Relaxed structures from a DFT study of interstitial H at the Σ3 (112)[1-10] symmetric tilt grain boundary in CsCl-type NiAl

They can include metastable forms and reference structures, such as a clean host or a free molecule. Learned potentials proposed many of the starting structures, and made any amorphous part.

A periodic cell (Al88HNi88), relaxed in r2SCAN with the first 24 atoms held:
177
Lattice="8.0999 4.9602 0 -8.0999 4.9602 0 0 0 25.9508" pbc="T T T"
Al -1.013 0.835 0
Ni -5.063 3.319 0
Ni -1.013 3.319 0
Ni 3.037 3.319 0
Al -5.063 5.794 0
Al -1.012 5.795 0
Al 3.037 5.795 0
Ni -1.012 8.279 0
Al -3.038 2.48 1.306
Al 1.012 2.48 1.306
Ni -7.088 4.926 1.26
Ni -3.038 4.926 1.26
Ni 1.012 4.926 1.26
Ni 5.063 4.926 1.26
Al -3.037 7.44 1.306
Al 1.012 7.44 1.306
Al -3.038 2.48 24.645
Al 1.012 2.48 24.645
Al -3.037 7.44 24.645
Al 1.012 7.44 24.645
Ni -7.088 4.926 24.691
Ni -3.038 4.926 24.691
Ni 1.012 4.926 24.691
Ni 5.063 4.926 24.691
Ni -1.012 1.647 2.351
Al -5.063 4.137 2.382
Al -1.014 4.139 2.379
Al 3.038 4.138 2.378
Ni -5.064 6.607 2.352
Ni -1.014 6.609 2.353
Ni 3.036 6.607 2.354
Al -1.013 9.098 2.384
Al 1.012 0.829 3.557
Ni -3.037 3.332 3.581
Ni 1.011 3.324 3.571
Ni 5.06 3.33 3.582
Al -3.041 5.794 3.558
Al 1.01 5.792 3.559
Al 5.065 5.793 3.559
Ni 1.013 8.287 3.582
Al -1.009 2.492 4.717
Al 3.034 2.493 4.723
Ni -5.065 4.977 4.73
Ni -1.019 4.978 4.723
Ni 3.041 4.976 4.717
Ni 7.089 4.976 4.735
Al -1.012 7.452 4.723
Al 3.039 7.454 4.726
Ni 1.013 1.669 5.875
Al 1.013 4.141 5.881
Al -3.043 4.154 5.908
Al 5.06 4.154 5.909
Ni -3.045 6.645 5.876
Ni 1.016 6.635 5.888
Ni 5.082 6.652 5.876
Al 1.014 9.106 5.909
Al -1.036 5.796 7.049
Al 3.058 5.79 7.034
Al -1.014 0.825 7.065
Ni -5.066 3.295 7.103
Ni -1.014 3.297 7.081
Ni 3.035 3.308 7.097
Al -5.065 5.79 7.063
Ni -1.024 8.267 7.087
Al -3.016 2.492 8.242
Al 1.012 2.459 8.247
Ni 0.909 4.878 8.18
Ni -7.09 4.962 8.241
Ni -3.046 4.968 8.239
Ni 5.054 4.961 8.247
Al 0.993 7.468 8.241
Al -3.038 7.445 8.251
H 2.005 5.789 8.819
Ni -1.007 1.631 9.399
Al -1.034 4.128 9.425
Al 3.054 4.118 9.428
Al -5.063 4.159 9.423
Ni -5.062 6.602 9.401
Ni -1.007 6.597 9.395
Al -1.014 9.095 9.419
Ni 3.137 6.678 9.452
Al 1.013 0.827 10.598
Ni -3.039 3.32 10.639
Ni 1.015 3.323 10.619
Ni 5.072 3.312 10.635
Al -3.039 5.791 10.595
Al 0.994 5.787 10.634
Al 5.083 5.782 10.614
Ni 1.013 8.27 10.622
Al -1.009 2.478 11.677
Al 3.035 2.493 11.679
Ni -5.064 5.012 11.727
Ni -1.032 4.983 11.722
Ni 3.036 5.006 11.713
Ni 7.096 4.99 11.724
Al -1.01 7.438 11.678
Al 3.034 7.46 11.707
Ni 1.012 1.65 12.983
Al -3.04 4.134 12.99
Al 1.012 4.133 12.982
Al 5.061 4.135 12.985
Ni -3.041 6.611 12.979
Ni 1.007 6.611 13
Ni 5.061 6.609 12.991
Al 1.013 9.094 12.984
Ni -5.064 5 14.245
Ni -1.01 5.009 14.243
Ni 3.035 5.004 14.239
Ni 7.086 5.008 14.242
Al -1.013 2.494 14.289
Al 3.037 2.488 14.289
Al 3.037 7.449 14.304
Al -1.016 7.455 14.29
Ni -3.036 3.324 15.34
Ni 1.013 3.323 15.336
Ni 5.06 3.323 15.337
Ni 1.009 8.285 15.34
Al 1.012 0.833 15.366
Al -3.038 5.793 15.366
Al 1.012 5.792 15.371
Al 5.061 5.792 15.369
Al -5.063 4.141 16.546
Al -1.012 4.143 16.543
Al 3.037 4.141 16.543
Al -1.015 9.104 16.543
Ni -1.013 1.647 16.563
Ni -5.064 6.604 16.564
Ni -1.014 6.607 16.564
Ni 3.036 6.601 16.571
Al -3.037 2.482 17.709
Al 1.012 2.482 17.707
Ni -7.088 4.958 17.716
Ni -3.037 4.958 17.716
Ni 1.013 4.957 17.718
Ni 5.061 4.957 17.718
Al -3.039 7.442 17.707
Al 1.011 7.442 17.708
Al -1.013 0.826 18.891
Ni -5.063 3.296 18.865
Ni -1.012 3.298 18.863
Ni 3.037 3.296 18.864
Al -5.063 5.785 18.891
Al -1.013 5.786 18.891
Al 3.037 5.784 18.894
Ni -1.014 8.258 18.863
Al -3.038 4.146 20.044
Al 1.012 4.146 20.045
Al 5.062 4.145 20.045
Al 1.011 9.106 20.044
Ni 1.012 1.673 20.072
Ni -3.039 6.634 20.072
Ni 1.011 6.634 20.073
Ni 5.062 6.633 20.073
Al -1.013 2.489 21.228
Al 3.037 2.488 21.229
Ni -5.064 4.972 21.219
Ni -1.013 4.973 21.219
Ni 3.037 4.972 21.221
Ni 7.086 4.973 21.219
Al -1.013 7.449 21.228
Al 3.037 7.448 21.229
Al 1.012 0.829 22.392
Ni -3.038 3.326 22.371
Ni 1.012 3.326 22.371
Ni 5.062 3.326 22.371
Al -3.038 5.789 22.392
Al 1.012 5.789 22.392
Al 5.062 5.789 22.393
Ni 1.012 8.286 22.371
Ni -1.013 1.647 23.598
Al -5.063 4.137 23.568
Al -1.013 4.137 23.569
Al 3.037 4.137 23.569
Ni -5.062 6.607 23.599
Ni -1.013 6.607 23.598
Ni 3.037 6.607 23.599
Al -1.013 9.097 23.568

A slab (Al88HNi88), relaxed in r2SCAN with the first 24 atoms held:
177
Lattice="8.0999 4.9602 0 -8.0999 4.9602 0 0 0 37.57" pbc="T T F"
Al -3.037 2.486 18.064
Al 1.013 2.486 18.064
Ni -7.087 4.933 18.107
Ni -3.037 4.933 18.107
Ni 1.013 4.933 18.107
Ni 5.063 4.933 18.107
Al -3.037 7.446 18.064
Al 1.013 7.446 18.064
Al -1.012 0.849 19.371
Ni -5.062 3.335 19.375
Ni -1.012 3.335 19.375
Ni 3.038 3.335 19.375
Al -5.062 5.809 19.371
Al -1.012 5.809 19.371
Al 3.038 5.809 19.371
Ni -1.012 8.295 19.375
Ni -7.087 4.955 20.629
Ni -3.037 4.955 20.629
Ni 1.013 4.955 20.629
Ni 5.063 4.955 20.629
Al -3.037 2.508 20.678
Al 1.013 2.507 20.678
Al -3.037 7.468 20.678
Al 1.013 7.468 20.678
H 1.011 2.729 5.348
Al 1.011 4.11 6.442
Al -3.021 4.111 6.514
Al 5.044 4.111 6.514
Al 1.011 9.119 6.497
Ni 1.011 1.646 6.571
Ni 1.011 6.545 6.642
Ni -3.045 6.543 6.664
Ni 5.068 6.543 6.665
Al -1.013 7.452 7.494
Al 3.036 7.451 7.493
Al -1.015 2.481 7.553
Al 3.038 2.481 7.552
Ni -5.056 4.991 7.607
Ni -0.998 4.984 7.613
Ni 3.02 4.984 7.612
Ni 7.078 4.991 7.608
Al 1.012 0.835 8.805
Ni -3.047 3.286 8.818
Ni 1.012 3.325 8.784
Ni 5.071 3.286 8.818
Al -3.035 5.767 8.848
Al 1.012 5.787 8.832
Al 5.059 5.766 8.848
Ni 1.012 8.262 8.787
Al -1.019 4.145 9.942
Al 3.044 4.145 9.941
Al -5.069 4.15 9.932
Ni -1.009 6.64 9.936
Ni 3.034 6.641 9.936
Al -1.006 9.11 9.932
Ni -1.017 1.678 9.969
Ni -5.058 6.638 9.969
Al -3.042 2.47 11.141
Al 1.013 2.478 11.126
Ni 1.013 4.939 11.121
Ni -7.087 4.955 11.127
Al -3.033 7.43 11.141
Al 1.013 7.439 11.129
Ni -3.042 4.94 11.154
Ni 5.068 4.94 11.154
Al -1.01 0.829 12.3
Ni -5.066 3.302 12.275
Ni -1.015 3.303 12.284
Ni 3.04 3.304 12.284
Al -5.064 5.789 12.3
Al -1.01 5.789 12.288
Al 3.036 5.79 12.288
Ni -1.008 8.262 12.275
Ni 1.013 1.673 13.48
Al -3.039 4.139 13.469
Al 1.013 4.145 13.459
Al 5.065 4.139 13.469
Ni -3.034 6.624 13.485
Ni 1.013 6.631 13.475
Ni 5.061 6.623 13.486
Al 1.013 9.105 13.461
Al -1.012 2.486 14.646
Al 3.039 2.486 14.646
Ni -5.063 4.971 14.633
Ni -1.01 4.97 14.625
Ni 3.037 4.97 14.625
Ni 7.09 4.971 14.634
Al -1.008 7.446 14.643
Al 3.035 7.446 14.643
Al 1.013 0.834 15.806
Ni -3.039 3.326 15.789
Ni 1.014 3.33 15.787
Ni 5.066 3.325 15.789
Al -3.036 5.79 15.808
Al 1.013 5.794 15.804
Al 5.061 5.79 15.808
Ni 1.013 8.293 15.791
Ni -1.013 1.652 17.017
Al -5.062 4.141 16.987
Al -1.012 4.142 16.984
Al 3.038 4.142 16.984
Ni -5.062 6.612 17.017
Ni -1.012 6.611 17.017
Ni 3.037 6.611 17.017
Al -1.012 9.101 16.987
Ni -1.012 1.669 21.723
Ni -5.062 6.629 21.723
Ni -1.012 6.629 21.723
Ni 3.038 6.629 21.723
Al -5.062 4.16 21.757
Al -1.012 4.16 21.757
Al 3.038 4.16 21.757
Al -1.012 9.12 21.757
Al 1.013 0.85 22.933
Al -3.037 5.81 22.933
Al 1.013 5.81 22.933
Al 5.063 5.81 22.933
Ni -3.036 3.347 22.956
Ni 1.013 3.347 22.957
Ni 5.063 3.347 22.957
Ni 1.014 8.307 22.957
Al -1.012 2.504 24.09
Al 3.038 2.504 24.09
Ni -5.061 4.99 24.106
Ni -1.012 4.99 24.106
Ni 3.038 4.99 24.106
Ni 7.088 4.99 24.106
Al -1.012 7.464 24.09
Al 3.038 7.464 24.09
Ni 1.013 1.689 25.272
Al -3.037 4.169 25.287
Al 1.013 4.169 25.287
Al 5.063 4.169 25.287
Ni -3.037 6.649 25.272
Ni 1.013 6.649 25.272
Ni 5.063 6.649 25.272
Al 1.013 9.129 25.287
Al -1.012 0.849 26.434
Ni -5.062 3.314 26.431
Ni -1.012 3.314 26.431
Ni 3.038 3.314 26.431
Al -5.062 5.809 26.434
Al -1.012 5.809 26.434
Al 3.038 5.809 26.434
Ni -1.012 8.274 26.431
Al -3.037 2.522 27.634
Al 1.013 2.522 27.634
Ni -7.087 5.019 27.626
Ni -3.037 5.019 27.626
Ni 1.013 5.019 27.626
Ni 5.063 5.019 27.626
Al -3.037 7.482 27.634
Al 1.013 7.482 27.633
Al -5.063 4.145 28.73
Al -1.012 4.145 28.73
Al 3.038 4.145 28.73
Al -1.013 9.105 28.73
Ni -1.012 1.666 28.764
Ni -5.062 6.626 28.764
Ni -1.012 6.626 28.763
Ni 3.038 6.626 28.763
Ni -3.038 3.359 29.966
Ni 1.012 3.359 29.966
Ni 5.061 3.359 29.966
Ni 1.012 8.319 29.966
Al 1.012 0.858 30.068
Al -3.038 5.818 30.068
Al 1.012 5.818 30.068
Al 5.062 5.818 30.068
Ni -5.063 4.915 30.918
Ni -1.013 4.915 30.918
Ni 3.037 4.915 30.918
Ni 7.087 4.915 30.918
Al -1.013 2.483 31.067
Al 3.037 2.483 31.067
Al -1.013 7.443 31.067
Al 3.037 7.443 31.067

A slab (Al88HNi88), relaxed in r2SCAN with the first 24 atoms held:
177
Lattice="8.0999 4.9602 0 -8.0999 4.9602 0 0 0 37.57" pbc="T T F"
Al -3.037 2.486 18.064
Al 1.013 2.486 18.064
Ni -7.087 4.933 18.107
Ni -3.037 4.933 18.107
Ni 1.013 4.933 18.107
Ni 5.063 4.933 18.107
Al -3.037 7.446 18.064
Al 1.013 7.446 18.064
Al -1.012 0.849 19.371
Ni -5.062 3.335 19.375
Ni -1.012 3.335 19.375
Ni 3.038 3.335 19.375
Al -5.062 5.809 19.371
Al -1.012 5.809 19.371
Al 3.038 5.809 19.371
Ni -1.012 8.295 19.375
Ni -7.087 4.955 20.629
Ni -3.037 4.955 20.629
Ni 1.013 4.955 20.629
Ni 5.063 4.955 20.629
Al -3.037 2.508 20.678
Al 1.013 2.507 20.678
Al -3.037 7.468 20.678
Al 1.013 7.468 20.678
Al -3.039 4.103 6.503
Al 1.011 4.103 6.503
Al 5.061 4.103 6.503
Al 1.011 9.063 6.503
Ni 1.011 1.574 6.65
Ni -3.039 6.534 6.65
Ni 1.011 6.534 6.65
Ni 5.061 6.534 6.65
Al -1.014 2.48 7.501
Al 3.036 2.48 7.501
Al -1.013 7.44 7.501
Al 3.036 7.44 7.501
Ni -5.064 4.981 7.604
Ni -1.014 4.982 7.604
Ni 3.036 4.981 7.604
Ni 7.086 4.982 7.604
Al 1.012 0.807 8.839
Ni -3.038 3.287 8.804
Ni 1.012 3.287 8.804
Ni 5.062 3.287 8.804
Al -3.038 5.767 8.839
Al 1.012 5.767 8.839
Al 5.062 5.767 8.839
Ni 1.012 8.247 8.804
Ni -1.013 1.682 9.945
Al -5.063 4.146 9.934
Al -1.013 4.146 9.934
Al 3.037 4.146 9.934
Ni -5.062 6.642 9.945
Ni -1.012 6.642 9.945
Ni 3.037 6.643 9.945
Al -1.013 9.106 9.934
Al -3.037 2.472 11.135
Al 1.012 2.472 11.135
Ni -7.087 4.943 11.144
Ni -3.037 4.943 11.144
Ni 1.013 4.943 11.144
Ni 5.063 4.943 11.144
Al -3.037 7.432 11.135
Al 1.012 7.432 11.135
Al -1.012 0.829 12.292
Ni -5.062 3.303 12.278
Ni -1.012 3.303 12.279
Ni 3.038 3.303 12.279
Al -5.062 5.789 12.292
Al -1.012 5.79 12.292
Al 3.038 5.79 12.292
Ni -1.012 8.263 12.278
Ni 1.013 1.665 13.48
Al -3.037 4.14 13.465
Al 1.013 4.14 13.465
Al 5.063 4.14 13.465
Ni -3.037 6.625 13.48
Ni 1.013 6.625 13.481
Ni 5.063 6.626 13.481
Al 1.013 9.1 13.465
Al -1.012 2.484 14.644
Al 3.038 2.484 14.644
Ni -5.062 4.968 14.628
Ni -1.012 4.968 14.628
Ni 3.038 4.968 14.627
Ni 7.088 4.968 14.628
Al -1.012 7.444 14.644
Al 3.038 7.444 14.644
Al 1.013 0.831 15.806
Ni -3.037 3.327 15.789
Ni 1.013 3.327 15.789
Ni 5.064 3.327 15.789
Al -3.037 5.791 15.806
Al 1.013 5.791 15.806
Al 5.063 5.791 15.806
Ni 1.014 8.287 15.789
Ni -1.012 1.651 17.017
Al -5.062 4.141 16.985
Al -1.012 4.141 16.985
Al 3.038 4.141 16.985
Ni -5.062 6.611 17.018
Ni -1.012 6.611 17.017
Ni 3.038 6.611 17.018
Al -1.012 9.101 16.985
Ni -1.012 1.667 21.72
Ni -5.062 6.629 21.723
Ni -1.012 6.627 21.72
Ni 3.038 6.631 21.726
Al -5.062 4.161 21.757
Al -1.012 4.159 21.757
Al 3.038 4.162 21.759
Al -1.011 9.119 21.757
Al 1.013 0.851 22.931
Al -3.037 5.811 22.931
Al 1.013 5.812 22.935
Al 5.064 5.811 22.935
Ni -3.039 3.347 22.958
Ni 1.012 3.349 22.956
Ni 5.064 3.349 22.956
Ni 1.016 8.307 22.958
Al -1.013 2.501 24.086
Al 3.038 2.51 24.09
Ni -5.062 4.999 24.101
Ni -1.016 4.987 24.105
Ni 3.038 4.997 24.111
Ni 7.093 4.987 24.105
Al -1.01 7.462 24.086
Al 3.038 7.469 24.098
Ni 1.016 1.689 25.265
Al -3.043 4.171 25.29
Al 1.011 4.172 25.283
Al 5.066 4.171 25.283
Ni -3.04 6.649 25.265
Ni 1.015 6.653 25.278
Ni 5.061 6.652 25.277
Al 1.019 9.132 25.29
Al -1.007 0.848 26.428
Ni -5.062 3.327 26.446
Ni -1.021 3.311 26.421
Ni 3.038 3.329 26.433
Al -5.062 5.819 26.44
Al -1.017 5.808 26.429
Al 3.038 5.819 26.45
Ni -1.004 8.271 26.421
Al -3.047 2.52 27.644
Al 1.011 2.52 27.61
Ni -7.073 5.023 27.635
Ni -3.051 5.023 27.634
Ni 1.003 5.02 27.616
Ni 5.073 5.02 27.616
Al -3.036 7.48 27.61
Al 1.022 7.48 27.644
Al -1.031 4.147 28.718
Al 3.037 4.151 28.738
Al -0.995 9.107 28.718
Ni -1.012 1.665 28.751
Al -5.063 4.149 28.753
Ni -1.013 6.625 28.751
Ni 3.037 6.605 28.826
Ni -5.063 6.652 28.795
Ni 0.978 3.35 29.887
Ni 5.095 3.35 29.888
Ni -3.05 3.369 29.976
Ni 1.022 8.329 29.976
Al 1.014 0.875 30.083
Al -3.04 5.835 30.083
Al 1.005 5.816 30.067
Al 5.069 5.816 30.066
Ni -5.063 4.945 30.944
Ni -1.018 4.912 30.906
Ni 7.091 4.912 30.906
Ni 3.037 4.932 30.957
Al -1.014 2.486 31.061
Al 3.037 2.538 31.102
Al -1.013 7.446 31.062
Al 3.036 7.45 31.113
H 3.031 3.934 32.215

A slab (Al88HNi88), relaxed in r2SCAN with the first 24 atoms held:
177
Lattice="8.0999 4.9602 0 -8.0999 4.9602 0 0 0 37.57" pbc="T T F"
Al -3.037 2.486 18.064
Al 1.013 2.486 18.064
Ni -7.087 4.933 18.107
Ni -3.037 4.933 18.107
Ni 1.013 4.933 18.107
Ni 5.063 4.933 18.107
Al -3.037 7.446 18.064
Al 1.013 7.446 18.064
Al -1.012 0.849 19.371
Ni -5.062 3.335 19.375
Ni -1.012 3.335 19.375
Ni 3.038 3.335 19.375
Al -5.062 5.809 19.371
Al -1.012 5.809 19.371
Al 3.038 5.809 19.371
Ni -1.012 8.295 19.375
Ni -7.087 4.955 20.629
Ni -3.037 4.955 20.629
Ni 1.013 4.955 20.629
Ni 5.063 4.955 20.629
Al -3.037 2.508 20.678
Al 1.013 2.507 20.678
Al -3.037 7.468 20.678
Al 1.013 7.468 20.678
H 2.18 5.456 6.105
Al -3.028 4.117 6.497
Al 0.931 4.062 6.501
Al 5.104 4.102 6.503
Al 1.016 9.064 6.501
Ni 1.008 1.578 6.647
Ni 5.087 6.553 6.64
Ni -3.037 6.547 6.657
Ni 1.05 6.516 6.663
Al -1.015 2.474 7.525
Al 3.034 2.494 7.492
Ni 3.026 5.021 7.526
Al -1.003 7.434 7.512
Al 3.065 7.489 7.519
Ni -5.059 5.002 7.601
Ni -1.017 4.982 7.63
Ni 7.099 4.982 7.611
Al 1.018 0.805 8.84
Ni -3.023 3.303 8.809
Ni 1.016 3.295 8.805
Ni 5.065 3.291 8.802
Al -3.036 5.777 8.846
Al 5.058 5.77 8.823
Ni 1.025 8.229 8.794
Al 1.003 5.76 8.864
Ni -1.014 1.674 9.949
Al -5.06 4.156 9.937
Al 3.039 4.155 9.919
Ni 3.04 6.647 9.928
Ni -5.062 6.655 9.94
Al -1.007 9.1 9.931
Al -1.01 4.144 9.952
Ni -1.009 6.634 9.97
Al -3.039 2.475 11.133
Al 1.013 2.473 11.135
Ni -7.087 4.947 11.147
Ni 5.062 4.946 11.128
Al -3.039 7.437 11.135
Al 1.02 7.435 11.136
Ni -3.037 4.95 11.152
Ni 1.018 4.941 11.155
Al -1.014 0.826 12.293
Ni -5.06 3.31 12.283
Ni -1.013 3.297 12.283
Ni 3.036 3.31 12.274
Al -5.063 5.796 12.291
Al -1.009 5.787 12.301
Al 3.043 5.794 12.287
Ni -1.01 8.261 12.275
Ni 1.012 1.666 13.483
Al -3.036 4.142 13.469
Al 1.014 4.14 13.469
Al 5.064 4.142 13.459
Ni -3.036 6.627 13.481
Ni 1.017 6.626 13.48
Ni 5.064 6.629 13.479
Al 1.013 9.101 13.466
Al -1.012 2.483 14.647
Al 3.038 2.487 14.642
Ni -5.062 4.971 14.629
Ni -1.01 4.967 14.634
Ni 3.041 4.97 14.626
Ni 7.087 4.966 14.628
Al -1.011 7.444 14.643
Al 3.04 7.446 14.645
Al 1.012 0.83 15.807
Ni -3.036 3.328 15.791
Ni 1.014 3.326 15.789
Ni 5.064 3.327 15.786
Al -3.036 5.792 15.807
Al 1.015 5.791 15.806
Al 5.063 5.791 15.805
Ni 1.014 8.287 15.788
Ni -1.013 1.651 17.02
Al -5.062 4.142 16.985
Al -1.012 4.141 16.987
Al 3.038 4.142 16.984
Ni -5.062 6.612 17.016
Ni -1.012 6.612 17.018
Ni 3.038 6.612 17.018
Al -1.012 9.101 16.985
Ni -1.012 1.669 21.723
Ni -5.062 6.629 21.723
Ni -1.012 6.629 21.723
Ni 3.038 6.629 21.723
Al -5.062 4.16 21.757
Al -1.012 4.16 21.757
Al 3.038 4.16 21.757
Al -1.012 9.12 21.757
Al 1.013 0.85 22.933
Al -3.037 5.81 22.933
Al 1.013 5.81 22.933
Al 5.063 5.81 22.933
Ni -3.037 3.347 22.957
Ni 1.013 3.347 22.957
Ni 5.063 3.347 22.957
Ni 1.013 8.307 22.957
Al -1.012 2.504 24.09
Al 3.038 2.504 24.09
Ni -5.061 4.99 24.106
Ni -1.011 4.99 24.106
Ni 3.038 4.99 24.106
Ni 7.088 4.99 24.106
Al -1.012 7.464 24.09
Al 3.038 7.464 24.09
Ni 1.013 1.689 25.272
Al -3.037 4.169 25.286
Al 1.013 4.169 25.286
Al 5.063 4.169 25.286
Ni -3.037 6.649 25.272
Ni 1.013 6.649 25.272
Ni 5.063 6.649 25.272
Al 1.013 9.129 25.286
Al -1.012 0.849 26.433
Ni -5.062 3.314 26.431
Ni -1.012 3.314 26.43
Ni 3.038 3.314 26.431
Al -5.062 5.809 26.433
Al -1.012 5.809 26.433
Al 3.038 5.809 26.433
Ni -1.012 8.275 26.43
Al -3.037 2.522 27.633
Al 1.013 2.522 27.633
Ni -7.087 5.02 27.626
Ni -3.037 5.019 27.626
Ni 1.013 5.019 27.626
Ni 5.063 5.02 27.626
Al -3.037 7.482 27.633
Al 1.013 7.482 27.633
Al -5.062 4.146 28.73
Al -1.012 4.146 28.73
Al 3.038 4.146 28.73
Al -1.013 9.106 28.73
Ni -1.012 1.666 28.763
Ni -5.062 6.627 28.763
Ni -1.012 6.627 28.763
Ni 3.038 6.627 28.763
Ni -3.038 3.36 29.966
Ni 1.012 3.36 29.966
Ni 5.062 3.36 29.966
Ni 1.012 8.32 29.966
Al 1.012 0.859 30.067
Al -3.038 5.819 30.067
Al 1.012 5.819 30.067
Al 5.062 5.819 30.067
Ni -5.063 4.915 30.917
Ni -1.013 4.915 30.917
Ni 3.037 4.915 30.917
Ni 7.087 4.915 30.917
Al -1.013 2.484 31.066
Al 3.037 2.483 31.066
Al -1.013 7.444 31.066
Al 3.037 7.444 31.066
